Relaxed point defects in Mn2InN (R-3m)

Each is one defect in a periodic cell, named by the atoms that it adds and removes. Nearby atoms may have rearranged, and its site needn't be the most stable one. Unless it was free, the lattice is the bulk crystal's, which may come from another functional.

One In vacancy (In15Mn32N16, net moment 0.5 μB), relaxed in r2SCAN:
63
Lattice="6.2823 -3.5595 -7.0447 6.2823 3.5595 7.0447 0 -3.4044 14.0082" pbc="T T T"
In 6.283 -1.793 -3.5
Mn 6.283 -3.594 -1.12
Mn 1.565 -0.976 -1.08
Mn 4.702 -0.963 -1.1
Mn 7.863 -0.963 -1.1
Mn 11 -0.976 -1.08
N 4.722 -2.636 0.007
N 7.843 -2.636 0.007
N 3.141 -0.013 0.022
N 9.424 -0.013 0.022
Mn 3.159 -1.693 1.111
Mn 6.283 -1.666 1.08
Mn 9.406 -1.693 1.111
In 3.245 -3.495 3.504
In 9.32 -3.495 3.504
In 4.805 -0.997 3.504
In 7.76 -0.997 3.504
In 1.593 -0.872 3.524
In 10.972 -0.872 3.524
In 3.206 1.766 3.544
In 6.283 1.766 3.544
In 9.359 1.766 3.544
Mn 6.283 -5.325 5.928
Mn 1.579 -2.675 5.905
Mn 4.716 -2.675 5.937
Mn 7.849 -2.675 5.937
Mn 10.987 -2.675 5.905
Mn 6.283 -0.067 5.931
Mn 3.156 -0.049 5.927
Mn 9.409 -0.049 5.927
N 4.723 -4.354 7.001
N 7.842 -4.354 7.001
N 0 -1.705 7.019
N 3.142 -1.716 7.026
N 6.283 -1.726 7.034
N 9.424 -1.716 7.026
N 4.71 0.904 7.043
N 7.855 0.904 7.043
N 6.283 3.527 7.088
Mn 3.127 -3.382 8.126
Mn 6.283 -3.397 8.129
Mn 9.438 -3.382 8.126
Mn 1.568 -0.756 8.116
Mn 4.705 -0.756 8.148
Mn 7.861 -0.756 8.148
Mn 10.997 -0.756 8.116
Mn 6.283 1.852 8.163
In 4.69 -2.559 10.529
In 7.876 -2.559 10.529
In 1.478 -2.435 10.548
In 11.087 -2.435 10.548
In 6.283 0.064 10.549
Mn 3.124 -1.738 12.942
Mn 6.283 -1.723 12.934
Mn 9.442 -1.738 12.942
N 6.283 -3.398 14.009
N 4.71 -0.775 14.054
N 7.856 -0.775 14.054
Mn 4.718 -2.455 15.132
Mn 7.847 -2.455 15.132
Mn 1.581 -2.468 15.152
Mn 10.984 -2.468 15.152
Mn 6.283 0.196 15.166
